Relaxed structures: amorphous Sn53Ga39W8 oxide

A learned potential made each cell by melting and quenching, and DFT then relaxed it at 0 K.

A cell of the glass, with its volume free (Ga14O66Sn18W3), relaxed in r2SCAN+rVV10:
101
Lattice="10.7808 0 0 0 10.7808 0 0 0 10.7808" pbc="T T T"
Ga 2.44 9.117 0.109
O 4.956 7.425 0.269
Sn 9.055 5.28 0.357
O 0.244 5.69 0.689
O 1.176 1.752 0.754
O 3.783 2.332 0.814
O 9.57 3.402 0.856
Ga 0.723 3.614 0.893
O 3.469 10.299 1.008
O 2.261 7.768 1.397
Sn 8.083 2.086 1.592
Sn 4.847 3.8 1.653
O 7.166 8.685 1.74
Ga 2.735 1.073 1.772
O 3.237 5.137 1.783
Sn 5.382 10.17 1.793
O 9.609 0.732 2.038
O 6.734 3.473 2.007
Sn 4.12 6.991 2.042
O 10.045 8.529 2.022
O 7.06 0.403 2.281
O 8.716 5.55 2.39
O 5.844 5.896 2.549
Sn 8.624 9.807 2.588
O 1.054 3.458 2.771
O 4.364 0.795 2.863
Sn 0.918 7.992 2.941
O 1.427 0.525 3.042
O 4.919 8.588 2.979
Sn 10.722 1.837 3.391
O 3.988 3.303 3.513
W 7.403 5.917 3.507
Sn 2.493 4.729 3.636
O 8.915 2.644 3.666
O 0.912 6.193 3.766
O 3.564 6.528 3.93
O 2.529 9.046 3.94
O 8.098 7.391 4.237
O 0.091 8.902 4.598
O 8.272 9.965 4.59
Sn 4.503 1.601 4.659
O 7.368 4.656 4.736
O 6.506 1.655 4.937
Sn 4.134 8.266 4.952
Sn 1.482 10.415 4.952
O 10.67 0.871 5.183
O 5.066 10.182 5.22
O 2.632 1.255 5.291
O 1.749 4.433 5.429
O 5.743 6.897 5.391
Sn 8.063 2.882 5.545
Ga 0.964 6.18 5.708
Sn 9.228 8.494 5.71
O 4.738 4.242 5.774
Sn 6.866 10.668 6.022
O 2.337 7.352 6.093
O 10.016 6.709 6.187
O 9.62 3.737 6.417
O 8.371 1.158 6.65
O 4.48 1.854 6.74
O 7.353 8.655 6.667
O 2.143 10.058 6.908
Ga 10.173 0.867 7.093
Ga 1.59 3.687 7.112
W 6.295 7.067 7.108
O 4.532 8.31 7.085
O 6.876 3.391 7.204
O 7.742 6.076 7.221
O 10.013 9.652 7.152
Ga 2.75 1.081 7.287
O 1.023 1.989 7.318
W 5.089 3.64 7.355
Ga 9.506 5.275 7.379
O 0.806 5.286 7.569
Sn 2.442 8.197 7.849
O 6.153 0.011 7.984
O 3.231 3.799 8.041
O 5.288 5.622 8.023
O 0.658 7.805 8.774
Ga 5.113 9.494 8.79
O 10.265 0.585 8.949
O 6.129 7.902 8.877
O 5.188 2.481 9.077
Ga 10.265 9.375 9.092
O 2.705 1.262 9.175
O 9.725 5.345 9.225
O 2.867 6.597 9.194
O 3.369 9.241 9.276
Ga 6.392 1.15 9.494
Sn 0.983 5.853 9.547
Ga 4.579 6.106 9.745
Ga 3.418 2.978 9.833
Ga 1.008 0.905 9.917
O 8.821 8.714 9.925
O 1.681 3.978 10.11
O 0.87 9.872 10.418
O 7.739 1.717 10.472
O 4.647 4.49 10.528
O 5.916 10.125 10.495
Sn 7.149 8.094 10.635
O 7.367 6.124 10.729

A cell of the glass, with its volume free (Ga14O68Sn19W3), relaxed in r2SCAN+rVV10:
104
Lattice="10.8675 0 0 0 10.8675 0 0 0 10.8675" pbc="T T T"
Ga 7.946 1.995 0.009
O 1.891 7.502 0.104
O 3.597 5.411 0.231
Ga 9.242 10.191 0.406
O 6.401 4.893 0.545
O 5.249 0.33 0.595
Sn 3.415 3.427 0.731
Sn 5.25 6.541 0.693
O 2.324 9.912 0.776
Sn 6.279 9.531 1.04
O 0.29 5.761 1.104
O 2.564 1.719 1.249
O 10.602 2.796 1.269
O 6.895 7.615 1.47
O 10.039 8.229 1.626
O 7.653 2.283 1.745
Sn 2.272 6.206 1.675
O 7.963 10.356 1.818
Sn 3.661 0.202 1.964
Ga 6.785 3.841 2.043
Ga 10.116 4.509 1.967
O 10.459 10.852 2.038
O 4.887 3.354 2.129
O 8.417 5.19 2.115
O 2.175 4.289 2.246
Sn 0.961 9.284 2.174
O 4.19 6.667 2.399
O 4.741 9.343 2.505
Sn 8.412 7.099 2.799
Ga 10.479 1.787 2.912
O 1.903 7.692 3.002
O 2.253 10.302 3.305
Ga 9.036 10.337 3.361
O 10.417 3.66 3.593
O 4.541 0.872 3.661
O 10.139 6.48 3.831
Ga 4.94 2.665 3.899
O 6.543 3.792 3.911
O 8.29 8.779 3.931
Sn 1.545 3.572 4.024
Sn 3.959 8.081 3.974
O 8.975 1.268 4.081
O 1.063 1.639 4.128
O 7.016 6.707 4.22
O 10.615 10.071 4.607
O 3.426 3.42 4.675
O 1.512 5.331 4.975
Ga 7.808 2.532 5.052
O 4.242 6.409 5.075
Ga 1.771 10.694 5.056
O 5.527 9.154 5.173
O 6.122 1.827 5.353
Sn 6.359 5.254 5.427
O 2.872 8.976 5.505
W 10.581 6.425 5.599
Sn 5.09 0.176 5.674
Sn 7.352 8.331 5.738
O 8.121 4.249 5.76
O 3.2 0.701 6.045
Sn 9.763 0.317 6.065
Sn 3.307 4.899 6.097
O 7.874 10.361 6.097
O 9.086 7.237 6.16
O 0.818 7.661 6.169
O 8.908 2.042 6.628
O 5.113 4.288 6.606
O 0.842 0.406 6.674
O 10.546 4.954 6.73
O 6.377 6.774 6.677
O 1.956 3.447 7.062
Ga 2.513 7.954 7.08
Ga 9.168 3.786 7.306
Ga 2.214 1.614 7.423
O 2.539 6.034 7.58
O 5.693 0.187 7.716
O 7.121 8.652 7.865
O 9.578 10.458 7.98
O 3.926 2.061 8.143
Ga 5.721 7.503 8.208
O 7.951 4.913 8.257
O 4.023 8.149 8.273
Sn 7.584 10.488 8.345
Sn 1.137 4.745 8.437
O 1.693 9 8.468
O 10.434 3.384 8.728
Ga 0.379 10.253 8.725
O 0.133 6.33 8.986
O 1.261 0.999 9.107
W 4.924 1.199 9.325
O 6.942 1.384 9.408
O 3.718 10.757 9.507
O 6.103 6.344 9.595
W 7.711 5.317 9.969
Sn 3.064 8.901 9.995
O 1.819 3.647 10.116
Sn 0.289 2.289 10.283
O 10.58 9.316 10.266
O 7.635 9.752 10.28
O 9.5 1.037 10.435
O 4.867 2.686 10.379
O 8.767 6.657 10.445
O 8.492 3.78 10.516
Sn 10.723 7.289 10.646
O 4.861 8.379 10.798

A cell of the glass, with its volume free (Ga14O68Sn19W3), relaxed in r2SCAN+rVV10:
104
Lattice="11.0331 0 0 0 11.0331 0 0 0 11.0331" pbc="T T T"
O 3.532 4.615 0.319
O 5.96 5.15 0.283
Ga 7.434 1.13 0.352
O 8.576 4.784 0.359
O 4.761 7.796 0.492
O 9.519 10.208 0.605
Sn 10.312 3.623 0.842
O 9.325 1.872 0.852
O 0.583 5.244 1.002
O 4.3 1.406 1.214
Sn 5.205 3.437 1.224
O 7.23 8.39 1.167
Sn 9.284 8.397 1.424
Sn 2.206 4.283 1.749
O 1.033 2.68 1.941
O 0.345 8.407 1.91
Ga 9.539 0.457 2.002
O 7.643 0.589 2.189
O 9.434 6.62 2.217
Sn 8.101 5.096 2.373
Ga 0.335 6.542 2.439
Sn 5.541 8.007 2.399
O 6.797 3.463 2.551
O 3.869 3.628 2.719
O 9.727 3.999 2.683
Ga 4.298 0.479 2.795
O 6.4 6.195 2.878
O 0.053 0.2 2.982
O 2.055 5.84 2.98
O 4.363 9.691 3.034
O 9.228 9.261 3.287
Ga 1.123 1.664 3.52
Ga 7.248 1.842 3.521
O 4.231 7.248 3.762
Sn 0.207 9.319 3.796
O 2.89 1.211 3.855
O 5.475 1.484 3.922
O 6.651 8.705 4.032
O 0.279 7.318 4.22
O 8.249 5.431 4.424
Ga 3.056 5.683 4.53
O 8.666 2.387 4.563
O 8.263 0.016 4.692
Sn 4.029 2.772 4.702
O 2.222 3.803 4.832
O 4.63 4.747 4.903
Sn 3.66 8.752 4.946
Sn 6.341 5.71 4.957
W 8.049 9.226 4.999
O 1.803 9.525 4.997
O 0.316 1.849 5.193
Ga 8.828 3.978 5.487
O 10.545 4.831 5.475
Ga 10.314 6.626 5.548
O 8.823 7.681 5.573
O 10.41 10.003 5.701
Sn 9.518 1.034 5.923
O 2.879 6.949 5.864
O 7.043 4.106 6.141
Sn 0.845 3.528 6.327
O 5.857 7.037 6.315
O 4.407 9.919 6.283
O 4.495 2.454 6.564
O 7.32 9.585 6.589
O 9.808 2.986 6.902
Ga 0.837 9.586 6.912
O 7.578 1.316 7.007
O 0.105 7.126 7.139
Sn 6.176 2.883 7.539
O 1.903 4.736 7.459
O 1.972 10.989 7.527
Sn 2.176 6.602 7.757
O 2.236 8.585 7.821
O 10.033 0.577 7.88
O 1.173 2.325 7.944
Ga 5.508 6.498 7.984
Ga 3.664 9.816 7.985
Sn 6.827 10.802 8.111
O 5.742 4.7 8.506
O 10.68 9.056 8.529
O 5.406 9.311 8.649
O 5.542 1.213 8.651
O 9.095 5.928 8.655
Sn 9.511 2.386 8.807
O 7.816 3.393 8.817
O 3.885 6.633 8.95
W 10.373 7.155 8.991
W 1.879 1.097 9.055
O 7.968 9.486 9.241
O 0.886 6.475 9.508
O 6.61 6.962 9.472
O 3.348 10.827 9.545
Sn 9.759 10.447 9.633
O 8.358 0.917 9.729
Sn 7.387 5.061 9.814
O 3.03 2.139 9.964
O 10.723 3.381 9.95
O 0.508 0.487 10.082
Ga 4.677 0.966 10.391
Sn 6.335 8.799 10.391
O 9.69 7.74 10.56
Ga 4.445 6.103 10.687
O 6.195 2.423 10.879
O 6.097 10.752 10.95

A cell of the glass, with its volume free (Ga14O68Sn19W3), relaxed in r2SCAN+rVV10:
104
Lattice="10.8836 0 0 0 10.8836 0 0 0 10.8836" pbc="T T T"
O 10.305 8.683 0.213
O 5.429 2.992 0.269
O 10.537 5.643 0.317
Ga 2.532 10.845 0.295
Ga 1.761 3.296 0.44
O 7.979 0.135 0.489
Sn 2.906 7.884 0.559
O 6.54 8.913 0.571
O 2.001 1.526 0.932
Ga 9.776 4.007 1.025
Sn 6.358 7.115 1.407
O 3.225 3.804 1.647
O 8.713 2.616 1.745
Sn 10.489 7.214 1.658
O 3.182 9.643 1.669
O 4.266 6.861 1.764
O 1.56 7.134 1.766
Ga 4.789 2.568 1.94
O 7.027 5.257 1.906
O 8.494 7.615 1.863
W 8.12 0.937 2.058
O 0.813 3.369 2.215
O 9.71 0.241 2.517
O 6.408 1.69 2.542
O 9.892 5.13 2.72
Ga 2.084 2.038 2.803
O 3.823 1.26 2.871
Sn 3.681 5.291 2.91
O 1.4 0.361 3.298
O 7.421 10.268 3.311
O 5.05 3.825 3.37
Ga 8.127 5.378 3.377
O 6.428 7.634 3.402
O 10.358 8.467 3.52
Sn 3.179 10.323 3.61
Sn 8.308 8.489 3.718
O 1.919 5.583 3.939
Ga 10.649 0.604 4.048
Sn 0.465 4.221 3.996
Ga 6.444 2.803 4.136
O 10.467 2.407 4.332
O 2.333 3.046 4.506
O 4.169 6.358 4.541
O 7.969 1.513 4.552
O 7.726 4.041 4.569
O 8.669 6.687 4.573
O 4.863 9.688 4.641
O 2.205 8.909 4.835
Sn 6.633 0.002 5.158
Sn 5.492 7.736 5.204
O 5.457 1.642 5.255
O 10.121 10.488 5.436
O 2.909 0.469 5.509
Sn 0.225 8.802 5.49
O 10.212 4.603 5.619
Sn 9.064 2.883 5.695
O 7.165 8.937 5.675
O 6.541 6.106 5.808
Sn 2.532 6.453 5.757
O 0.581 6.877 5.837
Sn 3.647 2.361 5.861
Ga 9.539 6.298 6.199
O 5.083 3.975 6.295
O 3.871 7.819 6.591
O 9.5 8.158 6.701
Sn 3.12 9.734 6.669
O 7.715 0.251 6.905
O 10.312 2.186 7.109
O 7.556 3.096 7.059
W 6.409 4.857 7.133
O 2.575 5.116 7.167
O 1.289 9.278 7.368
Ga 8.292 9.405 7.408
O 4.771 10.226 7.532
O 8.438 5.509 7.562
O 3.472 2.054 7.749
O 5.543 6.255 7.958
Ga 7.524 1.601 8.174
O 0.085 4.272 8.633
Ga 1.766 5.235 8.812
O 0.321 6.81 8.778
W 10.629 2.302 8.922
O 5.933 3.946 8.863
O 7.066 9.294 8.866
O 9.528 9.748 8.875
O 0.931 1.05 9.123
O 6.072 1.197 9.138
Sn 0.348 8.785 9.148
O 8.977 1.683 9.316
Sn 4.444 2.504 9.392
Sn 9.518 5.697 9.375
Ga 4.633 6.679 9.425
Sn 5.355 10.142 9.426
O 2.685 3.696 9.767
O 2.847 6.414 9.905
O 8.288 7.107 9.929
O 4.382 8.441 10.015
O 4.007 0.548 10.254
O 1.894 9.333 10.288
O 8.444 4.265 10.441
Sn 8.336 9 10.505
O 10.859 2.962 10.749
Ga 6.637 4.371 10.702
O 5.777 5.998 10.69

A cell of the glass, with its volume free (Ga14O68Sn19W3), relaxed in r2SCAN+rVV10:
104
Lattice="11.1129 0 0 0 11.1129 0 0 0 11.1129" pbc="T T T"
O 2.109 2.114 0.149
O 2.278 4.814 0.066
Sn 7.419 2.818 0.243
O 10.023 9.858 0.194
Ga 4.272 4.776 0.523
O 6.863 10.175 0.479
O 1.969 10.05 0.58
Ga 3.281 8.499 0.7
Sn 0.921 6.113 0.83
O 6.053 4.136 0.961
O 4.32 6.554 1.088
O 10.288 7.23 1.051
Sn 2.095 0.762 1.666
O 8.802 3.015 1.712
O 0.206 4.479 1.745
O 6.398 1.773 1.755
O 0.143 1.016 1.898
Ga 10.148 10.754 1.867
Ga 6.736 0.008 2.015
O 3.532 3.804 2.046
O 4.014 0.498 2.171
Ga 9.609 4.547 2.333
O 8.531 0.307 2.546
O 8.41 5.948 2.473
O 2.028 6.05 2.578
O 3.667 8.595 2.586
W 9.677 7.714 2.667
Sn 5.281 3.166 2.767
O 10.596 9.251 2.9
O 8.056 8.511 2.998
Ga 1.701 4.194 3.081
Sn 3.947 6.572 3.064
O 1.865 2.374 3.355
O 5.311 5.089 3.434
O 5.962 10.362 3.469
Sn 8.756 2.113 3.582
O 1.894 10.809 3.577
O 10.611 6.628 3.693
Sn 3.875 10.315 3.719
Ga 7.112 5.551 3.782
O 7.164 3.561 3.92
O 9.85 3.804 4.045
O 6.093 7.148 4.23
Ga 0.985 1.123 4.383
O 10.262 0.992 4.538
O 4.977 2.346 4.582
Sn 6.839 8.945 4.554
O 1.051 4.812 4.847
O 3.386 6.484 5.006
O 7.769 1.442 5.22
O 8.282 5.725 5.315
O 4.812 9.018 5.289
Sn 10.274 5.441 5.362
O 3.887 0.115 5.596
O 8.099 9.777 5.835
Ga 3.571 2.043 5.878
Sn 6.466 3.037 5.886
O 2.156 9.211 5.97
O 1.673 1.551 6.088
Sn 4.955 6.932 6.087
O 10.186 7.396 6.102
Sn 9.259 0.386 6.199
O 3.396 3.843 6.156
O 5.944 5.185 6.538
Sn 1.933 4.968 6.66
O 6.745 7.782 6.795
Sn 0.458 8.518 6.848
O 10.931 10.442 6.783
W 3.662 9.749 6.885
Ga 7.579 6.02 7.028
O 5.121 2.038 7.112
O 10.916 4.659 7.131
O 7.918 3.422 7.188
O 1.587 6.871 7.239
O 10.179 1.774 7.493
O 3.98 8.025 7.52
Ga 7.179 9.585 7.514
O 8.018 0.275 7.799
Sn 0.947 0.871 7.844
O 5.409 10.204 7.853
O 2.719 10.718 8.063
O 8.628 6.166 8.446
Sn 8.447 2.087 8.646
O 2.591 2.239 8.566
O 2.233 5.004 8.693
Sn 10.015 4.894 8.946
O 0.735 8.625 8.893
Sn 4.705 2.111 9.039
Ga 1.559 6.845 9.143
O 7.462 9.327 9.336
O 6.587 2.522 9.519
O 0.355 0.359 9.599
O 0.276 3.385 9.561
W 2.008 3.395 9.994
O 8.819 3.661 9.971
O 0.046 6.066 10.029
Sn 5.565 10.02 9.965
O 4.08 3.691 10.067
O 4.626 0.594 10.25
Ga 0.662 9.847 10.343
O 4.365 8.624 10.389
O 8.492 1.125 10.502
Ga 8.447 10.39 10.522
O 1.931 7.51 10.943
